Relaxed surfaces of Ni3Fe5 (P4/mmm)

Miller indices refer to the conventional cell with roughly a = 2.5 Å, c = 14.5 Å. A slab's termination, or an adsorbate's site, needn't be the most stable one. Unless it was free, the lattice is the bulk crystal's, which may come from another functional.

A (104) slab (30 Fe and 18 Ni atoms, net moment 99 μB), relaxed in r2SCAN:
48
Lattice="2.5062 0 0 0 17.6162 0 0 0 24.5372" pbc="T T F"
Fe 0 0.391 7.122
Fe 0 4.757 7.078
Fe 0 9.088 7.084
Fe 1.253 11.404 7.057
Fe 1.253 15.722 7.107
Ni 1.253 2.557 7.184
Ni 1.253 6.911 7.19
Ni 0 13.553 7.191
Ni 1.253 5.248 9.126
Ni 0 11.854 9.107
Ni 1.253 0.91 9.162
Fe 0 3.091 9.194
Fe 0 7.424 9.194
Fe 1.253 9.72 9.19
Fe 1.253 14.058 9.195
Fe 0 16.365 9.223
Ni 1.253 3.825 11.207
Fe 0 5.994 11.214
Ni 0 10.445 11.199
Fe 1.253 12.623 11.187
Ni 1.253 17.101 11.241
Fe 0 1.651 11.253
Fe 1.253 8.295 11.329
Fe 0 14.93 11.317
Fe 0 4.614 13.22
Fe 1.253 11.25 13.208
Fe 0 0.277 13.284
Ni 1.253 2.443 13.296
Ni 0 9.1 13.339
Fe 0 13.551 13.323
Ni 1.253 15.72 13.331
Fe 1.253 6.922 13.35
Fe 0 3.179 15.315
Fe 1.253 5.486 15.342
Fe 1.253 9.824 15.347
Fe 0 12.121 15.343
Fe 0 16.454 15.344
Ni 1.253 1.018 15.376
Ni 0 7.691 15.431
Ni 1.253 14.297 15.411
Ni 0 5.991 17.346
Ni 1.253 12.634 17.347
Fe 0 1.537 17.415
Fe 1.253 3.823 17.43
Ni 1.253 16.988 17.354
Fe 1.253 8.141 17.48
Fe 0 10.457 17.453
Fe 0 14.788 17.459

A (118) slab (45 Fe and 27 Ni atoms, net moment 150.4 μB), relaxed in r2SCAN:
72
Lattice="3.5442 0 0 0 20.2688 0 0 0 24.3866" pbc="T T F"
Fe 0 7.765 7.141
Fe 0 2.793 7.158
Fe 0 10.422 7.222
Fe 0 15.396 7.172
Ni 0 0.26 7.27
Ni 0 5.27 7.257
Ni 0 12.909 7.319
Fe 0 18.031 7.262
Ni 1.772 3.927 8.278
Fe 1.772 6.467 8.345
Ni 1.772 11.564 8.341
Ni 1.772 19.19 8.347
Fe 1.772 1.434 8.368
Fe 1.772 9.059 8.366
Fe 1.772 14.101 8.397
Fe 1.772 16.67 8.404
Ni 0 2.705 9.574
Fe 0 5.213 9.642
Ni 0 10.329 9.624
Fe 0 0.194 9.673
Fe 0 7.831 9.701
Fe 0 12.837 9.698
Fe 0 15.454 9.745
Ni 0 17.954 9.659
Fe 1.772 3.982 10.839
Ni 1.772 1.49 10.876
Ni 1.772 9.1 10.896
Fe 1.772 11.597 10.891
Ni 1.772 16.733 10.948
Fe 1.772 19.239 10.906
Fe 1.772 6.6 10.983
Fe 1.772 14.226 11.021
Ni 0 0.243 12.146
Fe 0 2.762 12.096
Fe 0 10.38 12.138
Fe 0 5.367 12.249
Ni 0 7.874 12.193
Ni 0 15.504 12.24
Fe 0 18.008 12.193
Fe 0 12.985 12.29
Fe 1.772 1.522 13.365
Fe 1.772 9.148 13.404
Ni 1.772 19.284 13.438
Fe 1.772 4.15 13.496
Ni 1.772 6.647 13.49
Fe 1.772 11.765 13.547
Ni 1.772 14.258 13.511
Fe 1.772 16.777 13.48
Fe 0 0.293 14.642
Fe 0 2.911 14.689
Fe 0 7.916 14.685
Fe 0 10.534 14.744
Fe 0 15.553 14.713
Ni 0 18.062 14.728
Ni 0 5.418 14.762
Ni 0 13.042 14.812
Fe 1.772 1.646 15.989
Ni 1.772 4.183 16.046
Fe 1.772 6.689 16.021
Fe 1.772 9.281 16.042
Fe 1.772 14.313 16.019
Ni 1.772 16.826 16.04
Fe 1.772 19.346 15.983
Ni 1.772 11.82 16.109
Ni 0 2.839 17.068
Ni 0 10.478 17.129
Ni 0 15.488 17.117
Fe 0 17.986 17.124
Fe 0 0.352 17.214
Fe 0 5.326 17.164
Fe 0 7.983 17.246
Fe 0 12.954 17.229

A (110) slab (30 Fe and 18 Ni atoms, net moment 100.3 μB), relaxed in r2SCAN:
48
Lattice="3.5442 0 0 0 14.4858 0 0 0 23.0006" pbc="T T F"
Fe 1.772 7.243 6.922
Fe 1.772 3.89 7.045
Fe 1.772 10.596 7.045
Ni 1.772 0 7.111
Ni 0 5.554 7.143
Ni 0 8.932 7.143
Fe 0 1.745 7.166
Fe 0 12.741 7.166
Ni 0 0 8.84
Fe 1.772 1.794 8.843
Fe 0 3.71 8.8
Ni 1.772 5.517 8.847
Ni 1.772 8.969 8.847
Fe 0 10.775 8.8
Fe 1.772 12.692 8.843
Fe 0 7.243 8.888
Ni 1.772 0 10.609
Fe 0 1.772 10.612
Fe 1.772 3.705 10.599
Ni 0 5.447 10.614
Ni 0 9.039 10.614
Fe 1.772 10.78 10.599
Fe 0 12.714 10.612
Fe 1.772 7.243 10.658
Fe 0 7.243 12.343
Ni 0 0 12.391
Fe 1.772 1.772 12.389
Fe 0 3.705 12.402
Ni 1.772 5.447 12.387
Ni 1.772 9.039 12.387
Fe 0 10.78 12.402
Fe 1.772 12.714 12.389
Fe 1.772 7.243 14.112
Ni 1.772 0 14.16
Fe 0 1.794 14.157
Fe 1.772 3.71 14.2
Ni 0 5.517 14.153
Ni 0 8.969 14.153
Fe 1.772 10.775 14.2
Fe 0 12.692 14.157
Fe 1.772 1.745 15.835
Fe 1.772 12.741 15.835
Ni 0 0 15.889
Ni 1.772 5.554 15.857
Ni 1.772 8.932 15.857
Fe 0 3.89 15.956
Fe 0 10.596 15.956
Fe 0 7.243 16.079

A (103) slab (25 Fe and 15 Ni atoms, net moment 82.6 μB), relaxed in r2SCAN with the first 16 atoms held:
40
Lattice="2.5062 0 0 0 16.3207 0 0 0 24.9624" pbc="T T F"
Fe 0 6.429 10.407
Ni 1.253 4.277 10.702
Fe 0 2.132 11
Fe 1.253 16.155 11.219
Ni 0 14.012 11.519
Fe 1.253 11.869 11.818
Fe 0 9.57 12.037
Ni 1.253 7.425 12.336
Fe 0 5.274 12.631
Ni 1.253 3.123 12.926
Fe 0 0.978 13.225
Fe 1.253 15 13.444
Ni 0 12.857 13.743
Fe 1.253 10.714 14.043
Fe 0 8.416 14.262
Ni 1.253 6.271 14.56
Ni 0 16.291 7.155
Fe 1.253 14.173 7.426
Fe 0 11.973 7.565
Ni 1.253 9.847 7.936
Fe 0 7.716 8.133
Ni 1.253 5.547 8.505
Fe 0 3.381 8.75
Fe 1.253 1.088 8.937
Ni 0 15.218 9.31
Fe 1.253 13.021 9.612
Fe 0 10.714 9.839
Ni 1.253 8.548 10.087
Fe 0 4.137 14.825
Ni 1.253 2.016 15.166
Fe 0 16.161 15.423
Fe 1.253 13.84 15.638
Ni 0 11.616 16.006
Fe 1.253 9.495 16.293
Fe 0 7.177 16.494
Ni 1.253 5.027 16.742
Fe 0 2.886 17.111
Ni 1.253 0.778 17.317
Fe 0 14.982 17.655
Fe 1.253 12.796 17.756

A (105) slab (30 Fe and 18 Ni atoms, net moment 99.6 μB), relaxed in r2SCAN with the first 18 atoms held:
48
Lattice="2.5062 0 0 0 19.1536 0 0 0 25.3061" pbc="T T F"
Fe 1.253 13.72 10.654
Ni 0 15.874 10.861
Fe 1.253 18.028 11.067
Fe 0 1.161 11.388
Ni 1.253 3.317 11.596
Fe 0 5.478 11.809
Ni 1.253 7.639 12.021
Fe 0 9.794 12.229
Fe 1.253 12.081 12.55
Ni 0 14.235 12.756
Fe 1.253 16.389 12.963
Fe 0 18.675 13.284
Ni 1.253 1.677 13.491
Fe 0 3.838 13.704
Ni 1.253 5.999 13.917
Fe 0 8.155 14.124
Fe 1.253 10.441 14.445
Ni 0 12.595 14.652
Ni 0 0.533 7.197
Fe 1.253 2.607 7.328
Fe 0 4.793 7.563
Ni 1.253 6.894 7.884
Fe 0 9.053 7.982
Ni 1.253 11.149 8.32
Fe 0 13.289 8.417
Fe 1.253 15.462 8.769
Ni 0 17.583 8.974
Fe 1.253 0.591 9.189
Fe 0 2.872 9.51
Ni 1.253 4.988 9.65
Fe 0 7.147 9.94
Ni 1.253 9.281 10.081
Fe 0 11.441 10.361
Fe 1.253 14.751 14.859
Fe 0 17.037 15.143
Ni 1.253 0.046 15.445
Fe 0 2.187 15.562
Ni 1.253 4.347 15.886
Fe 0 6.469 15.962
Fe 1.253 8.72 16.398
Ni 0 10.874 16.495
Fe 1.253 12.984 16.745
Fe 0 15.162 17.088
Ni 1.253 17.289 17.183
Fe 0 0.215 17.545
Ni 1.253 2.351 17.611
Fe 0 4.435 17.973
Fe 1.253 6.641 18.029

A (105) slab (30 Fe and 18 Ni atoms, net moment 99.4 μB), relaxed in r2SCAN with the first 18 atoms held:
48
Lattice="2.5062 0 0 0 19.1536 0 0 0 25.3047" pbc="T T F"
Fe 0 17.036 10.653
Ni 1.253 0.037 10.861
Fe 0 2.199 11.073
Ni 1.253 4.36 11.286
Fe 0 6.515 11.494
Fe 1.253 8.802 11.815
Ni 0 10.956 12.021
Fe 1.253 13.109 12.227
Fe 0 15.396 12.549
Ni 1.253 17.551 12.756
Fe 0 0.559 12.969
Ni 1.253 2.72 13.181
Fe 0 4.876 13.389
Fe 1.253 7.162 13.71
Ni 0 9.316 13.917
Fe 1.253 11.47 14.123
Fe 0 13.756 14.444
Ni 1.253 15.912 14.652
Ni 1.253 3.698 7.179
Fe 0 5.811 7.288
Ni 1.253 7.925 7.595
Fe 0 10.079 7.692
Fe 1.253 12.306 8.001
Ni 0 14.424 8.319
Fe 1.253 16.58 8.43
Fe 0 18.761 8.767
Ni 1.253 1.734 8.959
Fe 0 3.91 9.182
Ni 1.253 6.055 9.382
Fe 0 8.203 9.625
Fe 1.253 10.47 9.905
Ni 0 12.593 10.097
Fe 1.253 14.76 10.359
Fe 0 18.079 14.836
Ni 1.253 1.092 15.097
Fe 0 3.242 15.292
Fe 1.253 5.526 15.555
Ni 0 7.693 15.889
Fe 1.253 9.8 15.964
Fe 0 12.048 16.402
Ni 1.253 14.193 16.495
Fe 0 16.294 16.748
Ni 1.253 18.455 16.903
Fe 0 1.409 17.179
Fe 1.253 3.577 17.503
Ni 0 5.68 17.589
Fe 1.253 7.758 17.976
Fe 0 9.967 18.034

A (103) slab (25 Fe and 15 Ni atoms, net moment 82.4 μB), relaxed in r2SCAN with the first 15 atoms held:
40
Lattice="2.5062 0 0 0 16.3207 0 0 0 24.9633" pbc="T T F"
Ni 1.253 7.425 10.63
Fe 0 5.274 10.925
Ni 1.253 3.123 11.22
Fe 0 0.978 11.519
Fe 1.253 15 11.738
Ni 0 12.857 12.037
Fe 1.253 10.714 12.337
Fe 0 8.416 12.556
Ni 1.253 6.271 12.854
Fe 0 4.12 13.149
Ni 1.253 1.968 13.445
Fe 0 16.144 13.743
Fe 1.253 13.846 13.962
Ni 0 11.703 14.262
Fe 1.253 9.56 14.561
Fe 0 3.177 7.21
Fe 1.253 0.986 7.315
Ni 0 15.18 7.656
Fe 1.253 13.056 7.876
Fe 0 10.831 8.075
Ni 1.253 8.688 8.452
Fe 0 6.531 8.673
Ni 1.253 4.373 8.954
Fe 0 2.137 9.326
Fe 1.253 16.142 9.541
Ni 0 13.962 9.812
Fe 1.253 11.833 10.125
Fe 0 9.557 10.351
Fe 0 7.287 14.771
Ni 1.253 5.142 15.088
Fe 0 2.959 15.347
Ni 1.253 0.761 15.668
Fe 0 14.886 16.025
Fe 1.253 12.585 16.221
Ni 0 10.42 16.446
Fe 1.253 8.266 16.821
Fe 0 6.046 17.015
Ni 1.253 3.908 17.252
Fe 0 1.758 17.558
Ni 1.253 15.974 17.814

A (102) slab (25 Fe and 15 Ni atoms, net moment 82.6 μB), relaxed in r2SCAN:
40
Lattice="2.5062 0 0 0 15.3285 0 0 0 25.9284" pbc="T T F"
Fe 0 3.415 7.224
Fe 1.253 1.26 7.627
Ni 1.253 8.952 7.723
Fe 0 6.898 8.278
Ni 0 14.525 8.252
Fe 1.253 12.442 8.737
Ni 1.253 4.821 8.797
Fe 0 10.267 9.338
Fe 0 2.679 9.465
Fe 1.253 0.416 9.977
Ni 1.253 8.19 10.022
Ni 0 13.603 10.546
Fe 0 6.059 10.611
Ni 1.253 3.965 11.191
Fe 1.253 11.588 11.218
Fe 0 1.861 11.768
Fe 0 9.384 11.812
Fe 1.253 14.928 12.288
Ni 1.253 7.306 12.378
Fe 0 5.206 12.964
Ni 0 12.87 12.964
Ni 1.253 3.105 13.55
Fe 1.253 10.811 13.64
Fe 0 1.028 14.117
Fe 0 8.55 14.161
Ni 1.253 6.447 14.737
Fe 1.253 14.152 14.71
Fe 0 4.352 15.317
Ni 0 12.137 15.383
Ni 1.253 2.222 15.907
Fe 1.253 9.995 15.951
Fe 0 7.733 16.463
Fe 0 0.145 16.59
Ni 1.253 5.59 17.131
Fe 1.253 13.298 17.191
Fe 0 3.513 17.65
Ni 0 11.215 17.677
Ni 1.253 1.459 18.205
Fe 1.253 9.151 18.302
Fe 0 6.996 18.704

A (001) slab (5 Fe and 3 Ni atoms, net moment 16.3 μB), relaxed in r2SCAN with the first 4 atoms held:
8
Lattice="2.5062 0 0 0 2.5062 0 0 0 26.8618" pbc="T T F"
Fe 0 0 10.773
Ni 1.253 1.253 12.539
Fe 0 0 14.313
Ni 1.253 1.253 16.086
Ni 0 0 7.145
Fe 1.253 1.253 8.829
Fe 0 0 17.862
Fe 1.253 1.253 19.748

A (106) slab (30 Fe and 18 Ni atoms, net moment 99.1 μB), relaxed in r2SCAN with the first 20 atoms held:
48
Lattice="2.5062 0 0 0 20.8794 0 0 0 24.1714" pbc="T T F"
Fe 1.253 9.729 10.146
Ni 1.253 20.162 10.14
Fe 0 1.415 10.547
Ni 0 11.855 10.547
Fe 1.253 13.981 10.949
Ni 1.253 3.548 10.955
Fe 0 5.676 11.358
Fe 0 16.229 11.476
Fe 1.253 7.924 11.885
Ni 1.253 18.357 11.878
Ni 0 10.05 12.286
Fe 0 20.49 12.286
Ni 1.253 1.743 12.694
Fe 1.253 12.176 12.687
Fe 0 3.871 13.097
Fe 0 14.424 13.215
Fe 1.253 6.119 13.624
Ni 1.253 16.552 13.617
Ni 0 8.245 14.025
Fe 0 18.685 14.025
Fe 0 5.299 7.181
Ni 0 15.766 7.222
Fe 1.253 17.828 7.495
Ni 1.253 7.366 7.604
Fe 0 9.475 7.869
Fe 0 19.93 8.019
Ni 1.253 1.122 8.437
Fe 1.253 11.593 8.419
Fe 0 3.238 8.761
Ni 0 13.675 8.81
Ni 1.253 5.333 9.224
Fe 1.253 15.804 9.231
Fe 0 7.484 9.653
Fe 0 18.042 9.754
Fe 1.253 10.347 14.416
Ni 1.253 20.826 14.477
Fe 0 2.065 14.798
Fe 0 12.58 14.943
Ni 1.253 14.694 15.342
Fe 1.253 4.268 15.401
Ni 0 6.379 15.709
Fe 0 16.753 15.745
Ni 1.253 18.864 16.113
Fe 1.253 8.432 16.154
Fe 0 0.043 16.579
Fe 0 10.537 16.683
Fe 1.253 2.196 16.914
Ni 1.253 12.589 16.954

A (101) slab (25 Fe and 15 Ni atoms, net moment 82.7 μB), relaxed in r2SCAN with the first 14 atoms held:
40
Lattice="2.5062 0 0 0 14.701 0 0 0 26.185" pbc="T T F"
Fe 1.253 1.097 11.075
Fe 0 10.197 11.378
Ni 1.253 4.748 11.707
Ni 0 13.847 12.009
Ni 1.253 8.244 12.311
Fe 0 2.795 12.64
Fe 1.253 11.895 12.943
Fe 0 6.282 13.244
Fe 1.253 0.67 13.544
Fe 0 9.77 13.847
Ni 1.253 4.321 14.176
Ni 0 13.419 14.478
Ni 1.253 7.816 14.781
Fe 0 2.367 15.11
Ni 0 14.646 7.155
Ni 1.253 9.076 7.441
Fe 0 3.564 7.847
Fe 1.253 12.705 8.026
Fe 0 7.145 8.316
Fe 1.253 1.48 8.578
Fe 0 10.627 8.836
Ni 1.253 5.197 9.184
Ni 0 14.249 9.546
Ni 1.253 8.69 9.836
Fe 0 3.217 10.186
Fe 1.253 12.294 10.482
Fe 0 6.709 10.781
Fe 1.253 11.478 15.425
Fe 0 5.865 15.695
Fe 1.253 0.259 15.996
Fe 0 9.348 16.289
Ni 1.253 3.909 16.643
Ni 0 13.002 17.001
Ni 1.253 7.363 17.289
Fe 0 1.99 17.612
Fe 1.253 11.084 17.88
Fe 0 5.432 18.177
Fe 1.253 14.619 18.346
Fe 0 8.993 18.621
Ni 1.253 3.504 19.046
